Relaxed structures from a DFT study of Ru(CH3NC(CH3)NCH2)(Me-amd)(CO)2 adsorbed on Ru/Si-terminated CsCl-type RuSi(110)

They can include metastable forms and reference structures, such as a clean host or a free molecule. Learned potentials proposed many of the starting structures, and made any amorphous part.

A slab (C10H17N4O2Ru57Si56), relaxed in rev-vdW-DF2 with the first 56 atoms held:
146
Lattice="14.3579 0 0 -4.786 11.8446 0 0 0 25" pbc="T T F"
Si 3.59 0 6
Si 10.768 0 6
Ru 1.196 0.846 6
Ru 8.375 0.846 6
Si 5.982 1.692 6
Si 13.161 1.692 6
Ru 3.59 2.538 6
Ru 10.768 2.538 6
Si 1.196 3.384 6
Si 8.375 3.384 6
Ru -1.196 4.23 6
Ru 5.982 4.23 6
Si 3.59 5.076 6
Si 10.768 5.076 6
Ru 1.196 5.922 6
Ru 8.375 5.922 6
Si -1.196 6.768 6
Si 5.982 6.768 6
Ru 3.59 7.614 6
Ru 10.768 7.614 6
Si 1.197 8.46 6
Si 8.375 8.46 6
Ru -1.196 9.306 6
Ru 5.982 9.306 6
Si -3.59 10.152 6
Si 3.59 10.152 6
Ru 1.197 10.999 6
Ru 8.375 10.999 6
Si 0 0 8.072
Si 7.179 0 8.072
Ru 4.786 0.846 8.072
Ru 11.965 0.846 8.072
Si 2.393 1.692 8.072
Si 9.572 1.692 8.072
Ru 0 2.538 8.072
Ru 7.179 2.538 8.072
Si 4.786 3.384 8.072
Si 11.965 3.384 8.072
Ru 2.393 4.23 8.072
Ru 9.572 4.23 8.072
Si 0 5.076 8.072
Si 7.179 5.076 8.072
Ru -2.393 5.922 8.072
Ru 4.786 5.922 8.072
Si 2.393 6.768 8.072
Si 9.572 6.768 8.072
Ru 0 7.614 8.072
Ru 7.179 7.614 8.072
Si -2.393 8.46 8.072
Si 4.786 8.46 8.072
Ru 2.393 9.306 8.072
Ru 9.572 9.306 8.072
Si 0 10.152 8.072
Si 7.179 10.152 8.072
Ru -2.393 10.999 8.072
Ru 4.786 10.999 8.072
Ru -1.162 4.223 10.048
Ru 1.244 0.779 10.14
Ru 8.373 0.84 10.072
Ru 3.599 2.498 10.094
Ru 10.766 2.534 10.073
Ru 5.979 4.226 10.081
Si 10.752 5.05 10.137
Ru 8.368 5.933 10.083
Ru 1.153 6.003 10.143
Ru 3.576 7.643 10.088
Ru 10.74 7.65 10.128
Ru -1.182 9.306 10.068
Ru 5.984 9.315 10.091
Ru 8.393 10.981 10.087
Si 10.778 0.001 10.17
Si 5.973 1.703 10.203
Si 13.158 1.705 10.177
Si 1.195 3.384 10.177
Si 8.372 3.381 10.165
Si 3.582 5.088 10.176
Si -1.216 6.783 10.203
Si 5.968 6.776 10.173
Si 1.18 8.477 10.234
Si 8.35 8.459 10.179
Si -3.563 10.128 10.243
Si 3.61 10.151 10.194
Ru 1.191 11.023 10.155
Si -1.181 11.822 10.257
Si 7.258 0.059 12.145
Ru 11.953 0.86 12.11
Ru 0.001 2.529 12.114
Ru 7.212 2.547 12.108
Ru 9.554 4.222 12.102
Ru 2.38 4.251 12.097
Ru 11.927 5.797 12.064
Ru 4.802 5.928 12.113
Ru 7.164 7.615 12.12
Ru 4.817 11.032 12.118
Si 14.32 0.043 12.187
Si 2.345 1.688 12.245
Si 4.796 3.466 12.212
Si -0.019 5.062 12.239
Si 9.503 6.717 12.221
Ru 2.421 9.279 12.203
Ru 9.557 9.405 12.245
Ru 4.728 0.954 12.265
Si 9.602 1.723 12.333
Si 7.177 5.073 12.315
Si 2.402 6.758 12.268
Ru -0.066 7.625 12.304
Si 4.796 8.473 12.292
Si 7.153 10.144 12.305
Ru -2.349 10.84 12.272
Si 11.921 3.322 12.371
Si -2.582 8.196 12.469
Si 0.145 10.306 12.468
N -3.031 8.3 14.293
C 10.456 9.508 14.298
C 1.98 9.707 14.286
N 0.667 10.425 14.261
N -2.882 10.577 14.31
N 4.926 0.832 14.421
C -0.143 7.472 14.405
Ru -1.194 9.247 14.459
H 2.75 10.357 14.727
H 0.74 0.416 14.896
H 3.895 2.614 14.851
H 9.973 6.785 14.907
H 1.924 8.77 14.854
H 11.698 6.36 14.969
C 0.56 11.592 15.011
H 2.499 0.575 15.092
H 5.647 2.681 15.126
C 10.978 7.171 15.15
C 4.753 2.042 15.228
O 0.206 6.637 15.171
C -3.126 11.722 15.187
H 8.732 8.708 15.313
H 8.816 10.473 15.315
C 9.419 9.559 15.399
H 11.011 7.46 16.212
H -3.219 11.405 16.239
H 4.59 1.821 16.292
C -1.09 9.134 16.326
H 9.885 9.538 16.403
C 1 11.538 16.448
H 6.572 0.438 16.644
H 1.384 10.542 16.692
H 0.161 11.754 17.127
O -1.011 9.021 17.479

A slab (C10H17N4O2Ru57Si56), relaxed in rev-vdW-DF2 with the first 56 atoms held:
146
Lattice="14.3579 0 0 -4.786 11.8446 0 0 0 25" pbc="T T F"
Si 3.59 0 6
Si 10.768 0 6
Ru 1.196 0.846 6
Ru 8.375 0.846 6
Si 5.982 1.692 6
Si 13.161 1.692 6
Ru 3.59 2.538 6
Ru 10.768 2.538 6
Si 1.196 3.384 6
Si 8.375 3.384 6
Ru -1.196 4.23 6
Ru 5.982 4.23 6
Si 3.59 5.076 6
Si 10.768 5.076 6
Ru 1.196 5.922 6
Ru 8.375 5.922 6
Si -1.196 6.768 6
Si 5.982 6.768 6
Ru 3.59 7.614 6
Ru 10.768 7.614 6
Si 1.197 8.46 6
Si 8.375 8.46 6
Ru -1.196 9.306 6
Ru 5.982 9.306 6
Si -3.59 10.152 6
Si 3.59 10.152 6
Ru 1.197 10.999 6
Ru 8.375 10.999 6
Si 0 0 8.072
Si 7.179 0 8.072
Ru 4.786 0.846 8.072
Ru 11.965 0.846 8.072
Si 2.393 1.692 8.072
Si 9.572 1.692 8.072
Ru 0 2.538 8.072
Ru 7.179 2.538 8.072
Si 4.786 3.384 8.072
Si 11.965 3.384 8.072
Ru 2.393 4.23 8.072
Ru 9.572 4.23 8.072
Si 0 5.076 8.072
Si 7.179 5.076 8.072
Ru -2.393 5.922 8.072
Ru 4.786 5.922 8.072
Si 2.393 6.768 8.072
Si 9.572 6.768 8.072
Ru 0 7.614 8.072
Ru 7.179 7.614 8.072
Si -2.393 8.46 8.072
Si 4.786 8.46 8.072
Ru 2.393 9.306 8.072
Ru 9.572 9.306 8.072
Si 0 10.152 8.072
Si 7.179 10.152 8.072
Ru -2.393 10.999 8.072
Ru 4.786 10.999 8.072
Ru 1.216 0.844 10.088
Ru 8.397 0.815 10.108
Ru 3.595 2.549 10.081
Ru 10.802 2.489 10.111
Ru -1.191 4.234 10.079
Ru 5.963 4.268 10.099
Ru 1.204 5.931 10.079
Ru 8.355 5.974 10.11
Ru 3.587 7.625 10.143
Ru 10.766 7.614 10.087
Ru -1.201 9.313 10.086
Ru 5.971 9.298 10.095
Ru 1.223 10.946 10.132
Ru 8.38 11.029 10.058
Si 3.588 -0.001 10.185
Si 5.981 1.695 10.176
Si 13.176 1.697 10.19
Si 1.201 3.384 10.165
Si 8.377 3.381 10.175
Si 3.595 5.064 10.215
Si 10.774 5.058 10.175
Si -1.212 6.762 10.177
Si 5.996 6.765 10.216
Si 1.165 8.447 10.204
Si 8.373 8.507 10.23
Si -3.589 10.155 10.175
Si 3.59 10.153 10.174
Si 6.002 11.824 10.266
Ru 4.765 0.868 12.115
Ru 0.027 2.546 12.105
Ru 7.164 2.538 12.106
Ru 2.358 4.226 12.121
Ru 9.57 4.231 12.102
Ru 11.957 5.899 12.123
Ru -0.056 7.59 12.12
Si 4.875 8.46 12.093
Ru 9.589 9.345 12.132
Ru -2.379 10.989 12.136
Ru 12.018 0.809 12.23
Si 7.198 5.033 12.218
Ru 4.824 5.923 12.222
Si 2.324 6.732 12.154
Si 9.612 6.769 12.2
Si -4.763 11.836 12.214
Si 7.104 0.042 12.252
Si 2.39 1.686 12.315
Si 9.58 1.733 12.255
Si 4.766 3.381 12.293
Si 11.96 3.371 12.294
Si -0.033 5.053 12.332
Ru 7.179 7.622 12.268
Si -2.431 8.454 12.311
Ru 2.364 9.291 12.28
Si -0.012 10.159 12.279
Ru 4.678 11.047 12.251
Si 7.194 10.17 12.812
Ru 4.445 9.116 14.24
C 2.449 9.136 14.32
C 4.334 11.094 14.319
C 12.314 0.361 14.353
N 4.791 6.721 14.409
N 7.099 7.155 14.38
N 7.252 10.76 14.527
H 13.314 0.641 14.72
H 2.742 6.419 14.77
H 8.86 8.184 14.829
H 11.549 0.956 14.875
C 6.062 6.564 14.938
H 9.009 6.421 14.998
H 3.725 4.99 15.119
O 9.017 0.064 15.177
C 3.704 6.092 15.183
C 8.329 7.279 15.159
O 1.775 9.025 15.297
C 6.808 10.316 15.726
N 5.835 9.43 15.788
H 5.691 4.727 15.952
C 6.238 5.663 16.137
H 3.724 6.389 16.246
H 8.126 7.374 16.237
H 7.289 5.408 16.299
H 8.292 11.507 16.734
H 4.552 8.261 16.958
C 7.41 10.903 16.972
H 5.831 6.095 17.064
C 5.375 8.975 17.095
H 6.677 11.536 17.498
H 6.172 8.477 17.675
H 4.98 9.815 17.691
H 7.707 10.101 17.665

A slab (C10H17N4O2Ru57Si56), relaxed in rev-vdW-DF2 with the first 56 atoms held:
146
Lattice="14.3579 0 0 -4.786 11.8446 0 0 0 25" pbc="T T F"
Si 3.59 0 6
Si 10.768 0 6
Ru 1.196 0.846 6
Ru 8.375 0.846 6
Si 5.982 1.692 6
Si 13.161 1.692 6
Ru 3.59 2.538 6
Ru 10.768 2.538 6
Si 1.196 3.384 6
Si 8.375 3.384 6
Ru -1.196 4.23 6
Ru 5.982 4.23 6
Si 3.59 5.076 6
Si 10.768 5.076 6
Ru 1.196 5.922 6
Ru 8.375 5.922 6
Si -1.196 6.768 6
Si 5.982 6.768 6
Ru 3.59 7.614 6
Ru 10.768 7.614 6
Si 1.197 8.46 6
Si 8.375 8.46 6
Ru -1.196 9.306 6
Ru 5.982 9.306 6
Si -3.59 10.152 6
Si 3.59 10.152 6
Ru 1.197 10.999 6
Ru 8.375 10.999 6
Si 0 0 8.072
Si 7.179 0 8.072
Ru 4.786 0.846 8.072
Ru 11.965 0.846 8.072
Si 2.393 1.692 8.072
Si 9.572 1.692 8.072
Ru 0 2.538 8.072
Ru 7.179 2.538 8.072
Si 4.786 3.384 8.072
Si 11.965 3.384 8.072
Ru 2.393 4.23 8.072
Ru 9.572 4.23 8.072
Si 0 5.076 8.072
Si 7.179 5.076 8.072
Ru -2.393 5.922 8.072
Ru 4.786 5.922 8.072
Si 2.393 6.768 8.072
Si 9.572 6.768 8.072
Ru 0 7.614 8.072
Ru 7.179 7.614 8.072
Si -2.393 8.46 8.072
Si 4.786 8.46 8.072
Ru 2.393 9.306 8.072
Ru 9.572 9.306 8.072
Si 0 10.152 8.072
Si 7.179 10.152 8.072
Ru -2.393 10.999 8.072
Ru 4.786 10.999 8.072
Ru 1.225 0.821 10.138
Ru 8.386 0.844 10.074
Si 6.012 1.691 10.15
Ru 10.8 2.508 10.102
Ru -1.179 4.201 10.107
Ru 5.98 4.213 10.08
Ru 1.238 5.879 10.127
Ru 8.365 5.926 10.081
Ru 3.597 7.611 10.09
Ru 10.741 7.648 10.1
Ru 5.997 9.309 10.077
Ru -1.241 9.372 10.134
Ru 1.206 10.984 10.072
Si 3.613 0.012 10.16
Si 13.156 1.676 10.241
Ru 3.535 2.61 10.153
Si 1.185 3.381 10.229
Si 8.382 3.393 10.175
Si 3.591 5.098 10.199
Si 10.755 5.086 10.173
Si -1.217 6.774 10.166
Si 5.976 6.761 10.166
Si 8.365 8.443 10.207
Si 1.203 8.454 10.17
Si 3.583 10.141 10.167
Si -3.607 10.151 10.241
Ru 8.376 11.019 10.154
Si 5.972 11.836 10.201
Ru 4.836 0.883 12.072
Ru 7.206 2.521 12.113
Ru 9.557 4.256 12.112
Ru 4.8 5.901 12.126
Ru 11.95 5.909 12.108
Ru -0.012 7.639 12.082
Ru 7.128 7.586 12.12
Ru 2.395 9.289 12.123
Ru 4.737 10.95 12.107
Si 2.442 1.625 12.164
Si 9.519 1.696 12.204
Ru 0.021 2.532 12.232
Si 4.877 3.421 12.191
Si 11.93 3.401 12.216
Si -0.053 5.162 12.163
Si -2.408 8.409 12.234
Ru 9.589 9.314 12.246
Si 7.101 10.097 12.167
Si 0.077 10.168 12.197
Ru 11.874 0.879 12.258
Si 7.192 5.059 12.331
Si 2.409 6.783 12.298
Si 9.545 6.764 12.312
Ru 2.258 4.244 12.359
Si 4.749 8.435 12.369
Ru -2.307 10.989 12.379
Si 2.394 11.841 12.356
Si 9.46 11.838 12.439
C -1.852 10.612 14.179
Ru 1.309 1.224 14.297
N 0.256 3.036 14.329
N 2.52 3.028 14.269
C 9.477 10.01 14.315
N 9.29 11.514 14.255
N 11.968 0.642 14.408
C 1.435 3.889 14.405
H 4.441 2.434 14.847
H 8.595 9.571 14.806
H 10.478 2.049 14.895
H -1.22 4.439 14.942
H 10.374 9.732 14.878
C 12.982 0.096 15.014
H 9.975 0.351 14.987
H 4.137 4.182 15.041
H 12.684 2.731 15.069
C 3.688 3.181 15.136
C 10.805 1.045 15.203
C -0.85 3.433 15.204
H 0.653 5.739 15.2
O -1.463 10.208 15.201
H 2.415 5.591 15.272
C 1.476 5.036 15.38
C 1.928 0.766 16.01
H 3.397 3 16.184
H 11 1.049 16.283
H -0.535 3.429 16.261
H 1.405 4.665 16.419
C 8.259 11.661 16.493
H 9.18 11.12 16.733
H 7.399 11.064 16.831
O 2.283 0.513 17.09
H 13.043 0.758 17.065

A slab (C10H17N4O2Ru57Si56), relaxed in rev-vdW-DF2 with the first 56 atoms held:
146
Lattice="14.3579 0 0 -4.786 11.8446 0 0 0 25" pbc="T T F"
Si 3.59 0 6
Si 10.768 0 6
Ru 1.196 0.846 6
Ru 8.375 0.846 6
Si 5.982 1.692 6
Si 13.161 1.692 6
Ru 3.59 2.538 6
Ru 10.768 2.538 6
Si 1.196 3.384 6
Si 8.375 3.384 6
Ru -1.196 4.23 6
Ru 5.982 4.23 6
Si 3.59 5.076 6
Si 10.768 5.076 6
Ru 1.196 5.922 6
Ru 8.375 5.922 6
Si -1.196 6.768 6
Si 5.982 6.768 6
Ru 3.59 7.614 6
Ru 10.768 7.614 6
Si 1.197 8.46 6
Si 8.375 8.46 6
Ru -1.196 9.306 6
Ru 5.982 9.306 6
Si -3.59 10.152 6
Si 3.59 10.152 6
Ru 1.197 10.999 6
Ru 8.375 10.999 6
Si 0 0 8.072
Si 7.179 0 8.072
Ru 4.786 0.846 8.072
Ru 11.965 0.846 8.072
Si 2.393 1.692 8.072
Si 9.572 1.692 8.072
Ru 0 2.538 8.072
Ru 7.179 2.538 8.072
Si 4.786 3.384 8.072
Si 11.965 3.384 8.072
Ru 2.393 4.23 8.072
Ru 9.572 4.23 8.072
Si 0 5.076 8.072
Si 7.179 5.076 8.072
Ru -2.393 5.922 8.072
Ru 4.786 5.922 8.072
Si 2.393 6.768 8.072
Si 9.572 6.768 8.072
Ru 0 7.614 8.072
Ru 7.179 7.614 8.072
Si -2.393 8.46 8.072
Si 4.786 8.46 8.072
Ru 2.393 9.306 8.072
Ru 9.572 9.306 8.072
Si 0 10.152 8.072
Si 7.179 10.152 8.072
Ru -2.393 10.999 8.072
Ru 4.786 10.999 8.072
Ru 8.363 0.835 10.069
Ru 3.598 2.488 10.105
Ru 10.764 2.526 10.077
Ru -1.189 4.223 10.078
Ru 5.968 4.221 10.076
Ru 8.367 5.921 10.078
Ru 1.147 5.985 10.132
Ru 3.575 7.631 10.081
Ru 10.762 7.611 10.081
Ru -1.213 9.305 10.12
Ru 5.981 9.316 10.085
Ru 8.38 11.007 10.077
Si 10.779 0.006 10.174
Ru 1.237 0.778 10.152
Si 5.976 1.698 10.202
Si 13.161 1.697 10.183
Si 1.194 3.388 10.182
Si 8.379 3.387 10.164
Si 3.588 5.088 10.173
Si 10.76 5.062 10.165
Si -1.216 6.763 10.2
Si 5.973 6.768 10.176
Si 1.197 8.472 10.229
Si 8.359 8.454 10.157
Si -3.587 10.135 10.208
Si 3.614 10.154 10.191
Ru 1.175 11.003 10.158
Si -1.2 11.817 10.293
Si 7.265 0.064 12.145
Ru 11.966 0.855 12.121
Ru 0.007 2.529 12.12
Ru 7.22 2.564 12.104
Ru 9.567 4.223 12.108
Ru 2.392 4.263 12.097
Ru 4.805 5.922 12.116
Ru 11.922 5.882 12.103
Ru 7.168 7.613 12.114
Ru 9.508 9.28 12.098
Ru 4.818 11.038 12.116
Si 2.38 1.735 12.233
Si 4.804 3.453 12.213
Si -0.012 5.05 12.246
Si -2.451 8.391 12.198
Ru 2.443 9.261 12.199
Si 9.537 11.835 12.198
Ru 4.756 0.926 12.272
Si 9.609 1.726 12.334
Si 11.947 3.357 12.327
Si 7.2 5.099 12.329
Si 9.528 6.729 12.279
Si 2.414 6.758 12.27
Ru -0.048 7.61 12.286
Si 4.826 8.47 12.286
Si 7.153 10.137 12.304
Ru -2.393 10.881 12.322
Si 0.146 10.267 12.449
C 1.968 9.616 14.274
N 0.65 10.339 14.25
N 5.034 0.781 14.414
C -0.246 7.39 14.368
Ru -1.199 9.213 14.516
N -2.775 10.77 14.549
H 2.731 10.257 14.737
H 1.898 8.672 14.827
H 4.184 2.654 14.863
N -3.169 8.619 14.932
H 2.774 0.826 14.976
H 5.946 2.564 15.05
H 11.084 6.54 15.003
C -3.699 9.813 14.988
C 0.611 11.521 15
H 1.01 0.737 15.068
O 0.033 6.521 15.127
C 5.004 2.011 15.21
H 8.903 11.046 15.154
C 1.944 0.19 15.289
H 9.53 7.356 15.316
C 10.617 7.412 15.485
H 8.645 9.325 15.538
C 9.352 10.16 15.623
H 4.874 1.822 16.284
C -0.888 9.039 16.348
H 2.011 0.019 16.379
C 1.084 11.456 16.428
H 6.695 0.32 16.598
H 10.82 7.362 16.569
H 1.43 10.448 16.673
H 9.502 10.378 16.696
H 0.272 11.72 17.123
O -0.716 8.841 17.479
